Relaxed point defects in CoNiSi4 (R-3m)

Each is one defect in a periodic cell, named by the atoms that it adds and removes. Nearby atoms may have rearranged, and its site needn't be the most stable one. Unless it was free, the lattice is the bulk crystal's, which may come from another functional.

Sb in place of one Co atom (Co10Ni11SbSi44), relaxed in r2SCAN:
66
Lattice="-7.5443 -2.1778 6.1576 -1.8861 -7.6224 -6.1576 7.5443 -6.5335 0" pbc="T T T"
Si 0.25 -8.846 -5.318
Si -0.014 -10.911 -3.858
Si 3.727 -10.876 -3.865
Si 1.912 -7.598 -3.862
Si -1.886 -7.614 -3.56
Ni 1.874 -11.97 -3.071
Ni -3.787 -8.718 -3.064
Ni 0.02 -8.712 -3.057
Ni 3.767 -8.714 -3.086
Ni -1.896 -5.421 -3.056
Si -0.009 -13.035 -2.288
Si -5.637 -9.831 -2.287
Si -1.882 -9.824 -2.257
Si 1.887 -9.802 -2.26
Si 5.623 -9.798 -2.288
Si -3.81 -6.515 -2.248
Si 0.026 -6.509 -2.246
Si -5.637 -11.984 -0.766
Si -1.884 -11.949 -0.758
Si 3.74 -8.73 -0.766
Si -7.293 -8.571 -0.831
Si -0.001 -2.463 -0.841
Si 1.893 -11.964 -0.726
Si -3.758 -8.707 -0.719
Si 0.005 -8.71 -0.713
Si -1.896 -5.455 -0.715
Si 1.873 -5.454 -0.729
Co -3.781 -13.055 -0.003
Co 0.012 -13.053 -0.002
Co -5.632 -9.798 0.004
Co -1.88 -9.801 -0.006
Co 1.89 -9.8 -0.001
Co -3.776 -6.534 0.001
Co -0.006 -6.532 0.006
Co 3.746 -6.535 -0.004
Co -1.898 -3.281 0.002
Co 1.895 -3.279 0.003
Sb 0 0 0
Si -3.759 -10.88 0.729
Si 0.01 -10.879 0.715
Si -1.891 -7.624 0.713
Si 1.872 -7.627 0.719
Si -3.779 -4.37 0.726
Si -1.885 -13.871 0.841
Si 5.407 -7.762 0.831
Si -5.626 -7.604 0.766
Si -0.002 -4.385 0.758
Si 3.751 -4.35 0.766
Si -1.912 -9.825 2.246
Si 1.924 -9.819 2.248
Si -7.509 -6.536 2.288
Si -3.773 -6.532 2.26
Si -0.004 -6.51 2.257
Si 3.751 -6.503 2.287
Si -1.877 -3.299 2.288
Ni 0.01 -10.912 3.056
Ni -5.653 -7.62 3.086
Ni -1.906 -7.622 3.057
Ni 1.901 -7.615 3.064
Ni -3.76 -4.364 3.071
Ni 0 -4.356 3.079
Si 0 -8.72 3.56
Si -3.799 -8.736 3.862
Si -5.613 -5.458 3.865
Si -1.872 -5.422 3.858
Si -2.136 -7.488 5.318

Sb in place of one Ni atom (Co11Ni10SbSi44), relaxed in r2SCAN:
66
Lattice="-7.5443 -2.1778 6.1576 -1.8861 -7.6224 -6.1576 7.5443 -6.5335 0" pbc="T T T"
Co -1.877 -7.626 -6.12
Si 0.004 -8.712 -5.404
Si 0.007 -10.868 -3.88
Si 3.758 -10.902 -3.868
Si -1.877 -7.623 -3.854
Si 1.868 -7.635 -3.905
Ni -1.871 -11.951 -3.084
Ni 1.873 -11.982 -3.083
Ni -3.766 -8.715 -3.079
Ni 0.013 -8.707 -3.075
Ni 3.757 -8.738 -3.073
Ni -1.892 -5.441 -3.079
Si 0.018 -13.054 -2.253
Si -5.651 -9.788 -2.271
Si -1.872 -9.787 -2.29
Si 1.879 -9.821 -2.277
Si 5.658 -9.823 -2.257
Si -3.781 -6.533 -2.304
Si -0.011 -6.531 -2.293
Si 3.532 -6.676 -2.176
Si 1.882 -11.977 -0.754
Si -3.798 -8.732 -0.757
Si 0.036 -8.728 -0.755
Si -1.886 -5.416 -0.756
Si -5.694 -11.967 -0.712
Si -1.859 -11.981 -0.723
Si -7.53 -8.697 -0.705
Si 3.781 -8.736 -0.716
Si 1.875 -5.419 -0.723
Si -0.009 -2.195 -0.704
Co -3.779 -13.054 0.024
Co 0.004 -13.066 0.003
Co -5.662 -9.801 -0.003
Co -1.879 -9.813 -0.024
Co 1.894 -9.807 -0.006
Co -3.781 -6.53 -0.038
Co 0.01 -6.527 -0.026
Co 3.762 -6.54 0.026
Co -1.886 -3.267 0
Co 1.878 -3.26 0.006
Si -1.885 -7.624 0.447
Si -3.799 -10.886 0.723
Si 0.036 -10.9 0.712
Si -5.672 -7.637 0.705
Si 1.898 -7.648 0.723
Si -3.763 -4.339 0.704
Si -0.008 -4.331 0.716
Si -1.86 -14.135 0.757
Si 5.658 -7.651 0.756
Si 3.736 -4.339 0.755
Si -1.886 -10.081 2.175
Si 1.897 -9.799 2.249
Si -4.01 -6.393 2.165
Si 0.24 -6.391 2.176
Si -7.552 -6.546 2.271
Si 3.783 -6.536 2.293
Si -1.886 -3.244 2.257
Ni 0.014 -10.915 3.082
Ni -5.679 -7.624 3.07
Sb -1.886 -7.622 3.079
Ni 1.907 -7.621 3.088
Ni -3.786 -4.33 3.076
Si -5.669 -5.446 3.908
Si 0.238 -8.851 3.993
Si -1.886 -5.164 3.982
Si -1.887 -7.621 5.711

Sb in place of one Si atom (Co11Ni11SbSi43), relaxed in r2SCAN:
66
Lattice="-7.5443 -2.1778 6.1576 -1.8861 -7.6224 -6.1576 7.5443 -6.5335 0" pbc="T T T"
Si 0.055 -8.749 -5.479
Si 0.003 -10.906 -3.89
Si 3.763 -10.87 -3.89
Sb -1.886 -7.622 -3.862
Si 1.902 -7.62 -3.882
Ni 1.883 -11.979 -3.086
Ni 3.779 -8.702 -3.076
Ni -3.853 -8.76 -3.042
Ni 0.081 -8.761 -3.039
Ni -1.886 -5.349 -3.045
Si 0.003 -13.07 -2.28
Si -5.694 -9.822 -2.261
Si 1.922 -9.82 -2.257
Si 5.665 -9.759 -2.26
Si -1.886 -9.876 -2.222
Si -3.836 -6.499 -2.221
Si 0.065 -6.497 -2.22
Si -7.534 -8.703 -0.753
Si 0.002 -2.19 -0.751
Si -5.651 -11.984 -0.744
Si -1.885 -11.974 -0.735
Si 1.88 -11.97 -0.726
Si -3.776 -8.713 -0.716
Si 0.009 -8.717 -0.713
Si 3.761 -8.716 -0.741
Si -1.887 -5.44 -0.718
Si 1.89 -5.442 -0.729
Co -3.778 -13.06 -0.007
Co 0.008 -13.061 -0.01
Co -5.656 -9.8 0.006
Co -1.885 -9.801 0.016
Co 1.894 -9.803 0.01
Co -3.774 -6.532 0.012
Co -0.001 -6.536 0.014
Co 3.765 -6.529 -0.01
Co -1.886 -3.27 0.006
Co 1.885 -3.277 -0.005
Si -1.885 -14.092 0.674
Si -3.773 -10.888 0.741
Si 0.004 -10.887 0.737
Si 5.6 -7.652 0.676
Si -5.659 -7.623 0.736
Si -1.889 -7.622 0.737
Si 1.888 -7.624 0.734
Si -3.771 -4.357 0.744
Si 0 -4.357 0.737
Si 3.775 -4.356 0.732
Si -1.883 -9.798 2.28
Si 1.891 -9.798 2.275
Si -7.534 -6.518 2.265
Si -3.775 -6.532 2.276
Si -0.004 -6.538 2.277
Si 3.757 -6.533 2.264
Si -1.896 -3.285 2.276
Ni 0.01 -10.886 3.07
Ni -5.655 -7.617 3.074
Ni -1.896 -7.619 3.07
Ni 1.885 -7.618 3.068
Ni -3.778 -4.365 3.083
Ni -0.001 -4.37 3.077
Si -0.002 -8.707 3.837
Si -3.774 -8.706 3.878
Si -5.66 -5.447 3.881
Si -1.889 -5.45 3.877
Si -1.897 -7.615 5.403
Co 0 -8.711 6.063

Rh in place of one Co atom (Co10Ni11RhSi44), relaxed in r2SCAN:
66
Lattice="-7.5443 -2.1778 6.1576 -1.8861 -7.6224 -6.1576 7.5443 -6.5335 0" pbc="T T T"
Si 0.076 -8.761 -5.382
Si 0.002 -10.897 -3.88
Si 3.77 -10.884 -3.882
Si 1.892 -7.621 -3.876
Si -1.884 -7.626 -3.778
Ni 1.893 -11.977 -3.082
Ni -3.786 -8.722 -3.058
Ni 0.017 -8.725 -3.055
Ni 3.776 -8.711 -3.077
Ni -1.884 -5.43 -3.062
Si 0.003 -13.057 -2.281
Si -5.662 -9.807 -2.266
Si -1.884 -9.804 -2.267
Si 1.897 -9.805 -2.263
Si 5.654 -9.797 -2.266
Si -3.775 -6.532 -2.273
Si 0.002 -6.535 -2.27
Si -7.466 -8.664 -0.771
Si -0.002 -2.272 -0.766
Si -5.661 -11.975 -0.738
Si -1.883 -11.968 -0.741
Si 1.893 -11.968 -0.74
Si -3.768 -8.713 -0.726
Si 0.007 -8.713 -0.724
Si 3.77 -8.716 -0.739
Si -1.892 -5.451 -0.729
Si 1.879 -5.453 -0.739
Co -3.78 -13.044 -0.001
Co 0.013 -13.047 -0.01
Co -5.643 -9.799 0.009
Co -1.88 -9.797 0.002
Co 1.893 -9.798 0.007
Co -3.779 -6.536 -0.007
Co -0.006 -6.537 -0.002
Co 3.757 -6.535 -0.009
Co -1.899 -3.287 0.01
Co 1.894 -3.29 0.001
Rh 0 0 0
Si -3.765 -10.88 0.739
Si 0.006 -10.883 0.729
Si -5.656 -7.618 0.739
Si -1.893 -7.621 0.724
Si 1.882 -7.621 0.726
Si -3.779 -4.366 0.74
Si -0.003 -4.366 0.741
Si 3.775 -4.359 0.738
Si -1.884 -14.062 0.766
Si 5.58 -7.67 0.771
Si -1.888 -9.799 2.27
Si 1.889 -9.802 2.273
Si -7.54 -6.536 2.266
Si -3.783 -6.529 2.263
Si -0.002 -6.529 2.267
Si 3.776 -6.527 2.266
Si -1.889 -3.276 2.281
Ni -0.002 -10.904 3.062
Ni -5.662 -7.623 3.077
Ni -1.903 -7.609 3.055
Ni 1.899 -7.611 3.058
Ni -3.779 -4.357 3.082
Ni 0 -4.356 3.079
Si -0.002 -8.707 3.778
Si -3.778 -8.713 3.876
Si -5.656 -5.45 3.882
Si -1.888 -5.436 3.88
Si -1.962 -7.573 5.382

Rh in place of one Ni atom (Co11Ni10RhSi44), relaxed in r2SCAN:
66
Lattice="-7.5443 -2.1778 6.1576 -1.8861 -7.6224 -6.1576 7.5443 -6.5335 0" pbc="T T T"
Co -1.87 -7.635 -6.125
Si 0.014 -8.716 -5.415
Si 0.007 -10.876 -3.892
Si 3.759 -10.901 -3.874
Si -1.873 -7.625 -3.867
Si 1.897 -7.623 -3.884
Ni 1.868 -11.985 -3.083
Ni -1.871 -11.947 -3.089
Ni -3.758 -8.711 -3.077
Ni 0.018 -8.704 -3.075
Ni 3.757 -8.743 -3.069
Ni -1.9 -5.445 -3.081
Si -0.01 -13.067 -2.273
Si -5.648 -9.786 -2.269
Si -1.872 -9.788 -2.283
Si 1.879 -9.814 -2.266
Si 5.657 -9.803 -2.272
Si -3.785 -6.531 -2.29
Si -0.009 -6.527 -2.289
Si -5.655 -11.974 -0.737
Si -1.889 -11.986 -0.745
Si 1.872 -11.973 -0.743
Si -7.544 -8.715 -0.729
Si -3.769 -8.711 -0.738
Si 0.003 -8.71 -0.737
Si 3.77 -8.713 -0.728
Si -1.887 -5.441 -0.741
Si 1.897 -5.442 -0.746
Si 0.003 -2.179 -0.733
Co -3.774 -13.054 0.023
Co -0.007 -13.07 -0.002
Co -5.651 -9.798 0.002
Co -1.884 -9.813 -0.023
Co 1.88 -9.8 0.007
Co -3.788 -6.521 -0.033
Co 0.012 -6.523 -0.03
Co 3.76 -6.544 0.03
Co -1.886 -3.267 0
Co 1.892 -3.267 -0.007
Si -1.889 -14.157 0.738
Si -3.769 -10.881 0.745
Si -0.003 -10.893 0.737
Si -5.659 -7.619 0.729
Si -1.889 -7.617 0.665
Si 1.875 -7.625 0.746
Si 5.659 -7.626 0.741
Si -3.775 -4.354 0.733
Si 0.002 -4.354 0.728
Si 3.769 -4.357 0.737
Si -3.831 -6.494 2.243
Si 0.059 -6.495 2.245
Si -1.886 -9.875 2.252
Si 1.874 -9.79 2.278
Si -7.554 -6.548 2.269
Si 3.781 -6.54 2.289
Si -1.885 -3.264 2.272
Ni 0.014 -10.923 3.081
Ni -5.679 -7.627 3.069
Rh -1.886 -7.622 3.079
Ni 1.907 -7.618 3.089
Ni -3.786 -4.322 3.077
Si 0.058 -8.751 3.915
Si -3.832 -8.75 3.912
Si -5.646 -5.455 3.88
Si -1.886 -5.37 3.906
Si -1.883 -7.628 5.493

Rh in place of one Si atom (Co11Ni11RhSi43), relaxed in r2SCAN:
66
Lattice="-7.5443 -2.1778 6.1576 -1.8861 -7.6224 -6.1576 7.5443 -6.5335 0" pbc="T T T"
Si -0.031 -8.706 -5.379
Si 0.022 -10.93 -3.879
Si 3.76 -10.852 -3.881
Si 1.914 -7.622 -3.871
Rh -1.887 -7.626 -3.824
Ni 1.915 -11.998 -3.082
Ni 3.799 -8.682 -3.068
Ni -3.895 -8.794 -3.034
Ni 0.117 -8.795 -3.038
Ni -1.885 -5.301 -3.046
Si 0.01 -13.066 -2.281
Si -5.712 -9.827 -2.256
Si -1.888 -9.755 -2.309
Si 1.942 -9.824 -2.264
Si 5.673 -9.748 -2.252
Si -3.717 -6.573 -2.311
Si -0.052 -6.567 -2.317
Si -7.544 -8.707 -0.762
Si 0.004 -2.175 -0.759
Si -5.675 -11.983 -0.719
Si -1.887 -11.98 -0.738
Si 1.902 -11.991 -0.744
Si -3.792 -8.727 -0.712
Si 0.022 -8.729 -0.716
Si 3.793 -8.698 -0.718
Si -1.883 -5.421 -0.719
Si 1.876 -5.449 -0.748
Co -3.778 -13.064 0.006
Co 0.004 -13.072 -0.008
Co -5.68 -9.806 0.017
Co -1.883 -9.8 -0.01
Co 1.914 -9.81 0.004
Co -3.762 -6.541 -0.012
Co -0.005 -6.543 -0.019
Co 3.775 -6.517 -0.004
Co -1.871 -3.251 0.023
Co 1.87 -3.272 0.007
Si -3.775 -10.884 0.739
Si 0.012 -10.891 0.723
Si -5.656 -7.621 0.725
Si -1.887 -7.624 0.728
Si 1.89 -7.618 0.723
Si -3.758 -4.364 0.744
Si -0.001 -4.371 0.734
Si 3.764 -4.35 0.732
Si -1.886 -14.17 0.768
Si 5.674 -7.601 0.779
Si -1.875 -9.785 2.261
Si 1.895 -9.799 2.269
Si -7.529 -6.499 2.264
Si -3.789 -6.543 2.261
Si -0.012 -6.532 2.256
Si 3.745 -6.539 2.27
Si -1.904 -3.306 2.289
Ni 0.012 -10.866 3.062
Ni -5.679 -7.623 3.07
Ni -1.901 -7.607 3.061
Ni 1.865 -7.618 3.058
Ni -3.79 -4.381 3.092
Ni 0.003 -4.362 3.077
Si -3.782 -8.693 3.878
Si -0.011 -8.697 3.856
Si -5.673 -5.453 3.887
Si -1.888 -5.44 3.888
Si -1.895 -7.609 5.394
Co -0.005 -8.703 6.074

Re in place of one Co atom (Co10Ni11ReSi44), relaxed in r2SCAN:
66
Lattice="-7.5443 -2.1778 6.1576 -1.8861 -7.6224 -6.1576 7.5443 -6.5335 0" pbc="T T T"
Si 0.079 -8.772 -5.368
Si 0.004 -10.898 -3.88
Si 3.775 -10.878 -3.885
Si 1.894 -7.627 -3.874
Si -1.879 -7.635 -3.759
Ni 1.898 -11.974 -3.086
Ni 3.783 -8.707 -3.072
Ni -3.799 -8.735 -3.033
Ni 0.038 -8.738 -3.026
Ni -1.887 -5.417 -3.043
Si 0.006 -13.055 -2.285
Si -5.675 -9.81 -2.261
Si -1.881 -9.802 -2.27
Si 1.913 -9.81 -2.257
Si 5.659 -9.789 -2.259
Si -3.773 -6.537 -2.279
Si -0.004 -6.537 -2.274
Si 1.902 -11.962 -0.751
Si -7.459 -8.656 -0.781
Si 1.872 -5.459 -0.751
Si -0.003 -2.285 -0.767
Si -5.672 -11.973 -0.736
Si -1.88 -11.968 -0.743
Si -3.765 -8.71 -0.717
Si 0.012 -8.717 -0.713
Si 3.775 -8.713 -0.735
Si -1.892 -5.458 -0.723
Co -3.786 -13.019 -0.003
Co 0.027 -13.026 -0.017
Co -5.627 -9.802 0.014
Co -1.879 -9.794 0.004
Co 1.898 -9.8 0.012
Co -3.784 -6.534 -0.012
Co -0.007 -6.54 -0.004
Co 3.741 -6.532 -0.014
Co -1.913 -3.308 0.017
Co 1.9 -3.314 0.003
Re 0 0 0
Si 0.006 -10.876 0.723
Si -5.661 -7.621 0.735
Si -1.898 -7.617 0.713
Si 1.879 -7.624 0.717
Si -0.006 -4.366 0.743
Si 3.786 -4.361 0.736
Si -1.883 -14.049 0.767
Si -3.758 -10.874 0.751
Si 5.573 -7.677 0.781
Si -3.788 -4.372 0.751
Si -1.882 -9.796 2.274
Si 1.887 -9.796 2.279
Si -7.545 -6.545 2.259
Si -3.799 -6.524 2.257
Si -0.005 -6.532 2.27
Si 3.789 -6.523 2.261
Si -1.892 -3.279 2.285
Ni 0.001 -10.917 3.043
Ni -1.924 -7.596 3.026
Ni 1.913 -7.598 3.033
Ni -5.669 -7.627 3.072
Ni -3.784 -4.36 3.086
Ni 0 -4.356 3.079
Si -0.007 -8.699 3.759
Si -3.78 -8.707 3.874
Si -5.661 -5.456 3.885
Si -1.89 -5.435 3.88
Si -1.965 -7.562 5.368

Re in place of one Ni atom (Co11Ni10ReSi44), relaxed in r2SCAN:
66
Lattice="-7.5443 -2.1778 6.1576 -1.8861 -7.6224 -6.1576 7.5443 -6.5335 0" pbc="T T T"
Co -1.854 -7.645 -6.103
Si 0.028 -8.721 -5.413
Si 0.018 -10.866 -3.897
Si 3.753 -10.914 -3.872
Si -1.87 -7.626 -3.857
Si 1.903 -7.62 -3.879
Ni 1.862 -11.99 -3.083
Ni -1.852 -11.916 -3.093
Ni 3.738 -8.773 -3.064
Ni -3.753 -8.709 -3.074
Ni 0.024 -8.7 -3.075
Ni -1.906 -5.447 -3.084
Si -0.017 -13.069 -2.278
Si -5.64 -9.776 -2.259
Si -1.867 -9.776 -2.286
Si 1.868 -9.823 -2.261
Si 5.653 -9.802 -2.274
Si -3.788 -6.53 -2.301
Si -0.017 -6.528 -2.297
Si 3.706 -6.585 -2.245
Si -1.894 -11.992 -0.752
Si 1.908 -5.442 -0.752
Si -5.65 -11.971 -0.742
Si 1.858 -11.968 -0.745
Si -7.544 -8.719 -0.73
Si -3.767 -8.708 -0.734
Si 0.001 -8.706 -0.735
Si 3.767 -8.715 -0.727
Si -1.892 -5.439 -0.741
Si 0.006 -2.179 -0.735
Co -3.804 -6.511 -0.055
Co -0.011 -13.072 -0.006
Co -3.776 -13.046 0.035
Co -5.647 -9.795 0.006
Co -1.882 -9.822 -0.035
Co 1.875 -9.801 0.009
Co 3.751 -6.555 0.049
Co 0.021 -6.512 -0.049
Co -1.886 -3.267 0
Co 1.898 -3.266 -0.009
Si -1.892 -14.159 0.734
Si -0.008 -10.896 0.742
Si -5.658 -7.615 0.73
Si -1.892 -7.609 0.657
Si 5.664 -7.628 0.741
Si -3.778 -4.354 0.735
Si 0.005 -4.352 0.727
Si 3.771 -4.361 0.735
Si -3.764 -10.876 0.752
Si 1.864 -7.625 0.752
Si -3.838 -6.481 2.24
Si 0.066 -6.482 2.245
Si -1.89 -9.891 2.261
Si 1.86 -9.786 2.281
Si -7.563 -6.558 2.259
Si 3.789 -6.539 2.297
Si -1.881 -3.265 2.274
Ni 0.024 -10.954 3.083
Ni -5.699 -7.628 3.066
Re -1.886 -7.622 3.079
Ni 1.927 -7.617 3.091
Ni -3.796 -4.291 3.075
Si 0.066 -8.764 3.918
Si -5.632 -5.459 3.876
Si -1.882 -5.354 3.897
Si -1.88 -7.636 5.501

Re in place of one Si atom (Co11Ni11ReSi43), relaxed in r2SCAN:
66
Lattice="-7.5443 -2.1778 6.1576 -1.8861 -7.6224 -6.1576 7.5443 -6.5335 0" pbc="T T T"
Co -1.883 -7.627 -6.14
Si 0.006 -8.711 -5.417
Si -0.004 -10.883 -3.892
Si 3.766 -10.89 -3.879
Si -1.886 -7.621 -3.877
Si 1.887 -7.62 -3.887
Ni 1.868 -11.972 -3.081
Ni -3.771 -8.711 -3.067
Ni -0.002 -8.709 -3.071
Ni 3.774 -8.705 -3.079
Ni -1.888 -5.443 -3.07
Si -0.002 -13.07 -2.27
Si -5.669 -9.81 -2.281
Si -1.886 -9.833 -2.3
Si 1.894 -9.798 -2.279
Si 5.66 -9.793 -2.275
Si -3.797 -6.52 -2.303
Si 0.027 -6.518 -2.302
Si -5.658 -11.977 -0.735
Si -1.89 -11.982 -0.741
Si 1.881 -11.978 -0.736
Si -7.546 -8.719 -0.727
Si -3.797 -8.727 -0.746
Si 0.024 -8.724 -0.748
Si 3.772 -8.708 -0.731
Si -1.885 -5.412 -0.746
Si 1.891 -5.441 -0.739
Si 0.003 -2.174 -0.731
Co -3.773 -13.072 0.012
Co -0.009 -13.073 -0.002
Co -5.654 -9.801 0
Co -1.887 -9.802 -0.015
Co 1.879 -9.797 0.001
Co -3.768 -6.532 -0.018
Co -0.002 -6.532 -0.017
Co 3.773 -6.532 0.014
Co -1.885 -3.264 -0.001
Co 1.891 -3.261 -0.008
Si -1.888 -14.161 0.741
Si -3.78 -10.912 0.731
Si 0.003 -10.911 0.726
Si -5.679 -7.619 0.722
Re -1.885 -7.622 0.747
Si 1.904 -7.617 0.732
Si 5.659 -7.623 0.744
Si 3.769 -4.353 0.734
Si -3.788 -4.336 0.725
Si 0.017 -4.339 0.724
Si -1.886 -9.811 2.283
Si 1.888 -9.803 2.274
Si -7.544 -6.535 2.273
Si -3.774 -6.526 2.284
Si 0.01 -6.533 2.283
Si 3.771 -6.535 2.28
Si -1.885 -3.26 2.269
Ni 0 -10.885 3.074
Ni -5.641 -7.615 3.066
Ni -1.881 -7.628 3.116
Ni 1.881 -7.627 3.08
Ni -3.763 -4.359 3.072
Ni -0.006 -4.372 3.064
Si -3.783 -8.718 3.915
Si 0.016 -8.721 3.918
Si -5.661 -5.436 3.882
Si -1.887 -5.436 3.914
Si -1.885 -7.626 5.433

Pb in place of one Co atom (Co10Ni11PbSi44), relaxed in r2SCAN:
66
Lattice="-7.5443 -2.1778 6.1576 -1.8861 -7.6224 -6.1576 7.5443 -6.5335 0" pbc="T T T"
Si 0.27 -8.863 -5.31
Si -0.013 -10.913 -3.858
Si 3.726 -10.875 -3.866
Si 1.911 -7.597 -3.862
Si -1.887 -7.618 -3.533
Ni 1.877 -11.97 -3.071
Ni -3.789 -8.722 -3.063
Ni 0.02 -8.715 -3.057
Ni 3.765 -8.713 -3.086
Ni -1.892 -5.423 -3.06
Si -0.008 -13.031 -2.287
Si -5.638 -9.833 -2.285
Si -1.883 -9.825 -2.254
Si 1.887 -9.803 -2.255
Si 5.62 -9.799 -2.287
Si -3.811 -6.515 -2.25
Si 0.029 -6.51 -2.246
Si -5.638 -11.982 -0.768
Si -1.884 -11.943 -0.759
Si 3.74 -8.732 -0.767
Si -7.273 -8.553 -0.84
Si -0.002 -2.492 -0.844
Si 1.894 -11.959 -0.725
Si -3.759 -8.709 -0.718
Si 0.007 -8.711 -0.713
Si -1.898 -5.46 -0.717
Si 1.874 -5.459 -0.728
Co -3.783 -13.047 -0.004
Co 0.013 -13.044 -0.001
Co -5.635 -9.797 0.004
Co -1.878 -9.799 -0.004
Co 1.892 -9.797 0.003
Co -3.778 -6.537 -0.003
Co -0.008 -6.535 0.004
Co 3.749 -6.537 -0.004
Co -1.899 -3.289 0.001
Co 1.896 -3.286 0.004
Pb 0 0 0
Si -3.76 -10.875 0.728
Si 0.012 -10.874 0.717
Si -1.894 -7.623 0.713
Si 1.873 -7.624 0.718
Si -3.78 -4.375 0.725
Si -1.884 -13.842 0.844
Si 5.387 -7.781 0.84
Si -5.626 -7.602 0.767
Si -0.002 -4.391 0.759
Si 3.752 -4.351 0.768
Si -1.915 -9.823 2.246
Si 1.925 -9.818 2.25
Si -7.506 -6.534 2.287
Si -3.773 -6.531 2.255
Si -0.003 -6.509 2.254
Si 3.752 -6.501 2.285
Si -1.878 -3.303 2.287
Ni 0.006 -10.911 3.06
Ni -5.651 -7.62 3.086
Ni -1.906 -7.619 3.057
Ni 1.903 -7.612 3.063
Ni -3.763 -4.364 3.071
Ni 0 -4.356 3.079
Si 0.001 -8.716 3.533
Si -3.797 -8.737 3.862
Si -5.612 -5.459 3.866
Si -1.873 -5.421 3.858
Si -2.156 -7.471 5.31

Pb in place of one Ni atom (Co11Ni10PbSi44), relaxed in r2SCAN:
66
Lattice="-7.5443 -2.1778 6.1576 -1.8861 -7.6224 -6.1576 7.5443 -6.5335 0" pbc="T T T"
Co -1.876 -7.627 -6.112
Si 0.005 -8.714 -5.401
Si 0.006 -10.866 -3.881
Si 3.755 -10.901 -3.862
Si 1.87 -7.635 -3.906
Si -1.875 -7.623 -3.849
Ni -1.872 -11.953 -3.087
Ni 1.869 -11.983 -3.084
Ni -3.763 -8.717 -3.078
Ni 0.017 -8.706 -3.074
Ni 3.758 -8.736 -3.071
Ni -1.895 -5.439 -3.079
Si 0.016 -13.055 -2.252
Si -5.651 -9.785 -2.271
Si -1.869 -9.789 -2.295
Si 1.88 -9.823 -2.277
Si 5.658 -9.823 -2.257
Si -3.784 -6.533 -2.309
Si -0.011 -6.529 -2.299
Si 3.512 -6.686 -2.161
Si 1.881 -11.976 -0.757
Si -3.798 -8.733 -0.759
Si 0.039 -8.728 -0.758
Si -1.885 -5.414 -0.759
Si -5.696 -11.966 -0.71
Si -1.858 -11.983 -0.724
Si -7.531 -8.696 -0.703
Si 3.781 -8.735 -0.713
Si 1.876 -5.416 -0.724
Si -0.008 -2.194 -0.702
Co -3.78 -13.051 0.033
Co 0.004 -13.067 0.002
Co -5.662 -9.8 -0.002
Co -1.878 -9.817 -0.033
Co 1.894 -9.806 -0.005
Co -3.782 -6.529 -0.045
Co 0.014 -6.526 -0.037
Co 3.758 -6.542 0.037
Co -1.886 -3.267 0
Co 1.878 -3.261 0.005
Si -1.884 -7.625 0.416
Si -3.8 -10.885 0.724
Si 0.038 -10.901 0.71
Si 1.896 -7.651 0.724
Si -5.671 -7.638 0.703
Si -3.764 -4.339 0.702
Si -0.009 -4.332 0.713
Si -1.86 -14.134 0.759
Si 5.657 -7.653 0.759
Si 3.733 -4.339 0.758
Si -1.883 -10.104 2.162
Si 1.896 -9.796 2.249
Si -4.029 -6.381 2.152
Si 0.26 -6.382 2.161
Si -7.552 -6.549 2.271
Si 3.784 -6.538 2.299
Si -1.886 -3.244 2.257
Ni 0.017 -10.918 3.082
Ni -5.679 -7.625 3.068
Pb -1.886 -7.622 3.079
Ni 1.907 -7.62 3.09
Ni -3.789 -4.327 3.076
Si -5.668 -5.449 3.909
Si 0.257 -8.864 4.005
Si -1.889 -5.141 3.995
Si -1.888 -7.62 5.742

Pb in place of one Si atom (Co11Ni11PbSi43), relaxed in r2SCAN:
66
Lattice="-7.5443 -2.1778 6.1576 -1.8861 -7.6224 -6.1576 7.5443 -6.5335 0" pbc="T T T"
Si 0.051 -8.753 -5.479
Si 0.005 -10.913 -3.888
Si 3.765 -10.863 -3.889
Pb -1.885 -7.623 -3.853
Si 1.902 -7.621 -3.876
Ni 1.888 -11.985 -3.089
Ni 3.787 -8.69 -3.073
Ni -3.903 -8.794 -3.019
Ni 0.13 -8.796 -3.016
Ni -1.885 -5.288 -3.026
Si 0.006 -13.07 -2.284
Si -1.887 -9.882 -2.22
Si 1.949 -9.832 -2.249
Si 5.672 -9.731 -2.25
Si -3.835 -6.501 -2.22
Si 0.065 -6.496 -2.219
Si -7.534 -8.701 -0.76
Si 0.002 -2.189 -0.755
Si -5.656 -11.985 -0.739
Si -1.885 -11.974 -0.736
Si 1.886 -11.972 -0.73
Si -3.779 -8.718 -0.712
Si 0.016 -8.723 -0.709
Si 3.766 -8.714 -0.738
Si -1.886 -5.438 -0.716
Si 1.886 -5.444 -0.733
Co -3.782 -13.055 -0.007
Co 0.012 -13.058 -0.015
Co -5.661 -9.801 0.014
Co -1.884 -9.802 0.019
Co 1.905 -9.808 0.017
Co -3.774 -6.533 0.014
Co -0.002 -6.539 0.016
Co 3.761 -6.524 -0.016
Co -1.885 -3.269 0.016
Co 1.881 -3.283 -0.006
Si -1.886 -14.087 0.668
Si -3.775 -10.886 0.746
Si 0.008 -10.887 0.735
Si -5.662 -7.623 0.737
Si -1.89 -7.622 0.731
Si 1.889 -7.624 0.731
Si 5.598 -7.647 0.674
Si -0.002 -4.358 0.741
Si 3.774 -4.356 0.732
Si -3.765 -4.36 0.751
Si -1.878 -9.795 2.279
Si 1.897 -9.796 2.277
Si -7.534 -6.513 2.261
Si -3.781 -6.534 2.273
Si -0.008 -6.539 2.274
Si 3.759 -6.535 2.26
Si -1.9 -3.293 2.283
Ni 0.018 -10.879 3.063
Ni -5.658 -7.614 3.072
Ni -1.904 -7.614 3.06
Ni 1.883 -7.613 3.058
Ni -3.784 -4.375 3.089
Ni -0.002 -4.377 3.078
Si -0.006 -8.699 3.808
Si -3.778 -8.699 3.875
Si -5.666 -5.45 3.883
Si -1.892 -5.45 3.878
Si -3.833 -2.213 3.907
Si -1.899 -7.611 5.394
Co -0.002 -8.705 6.001
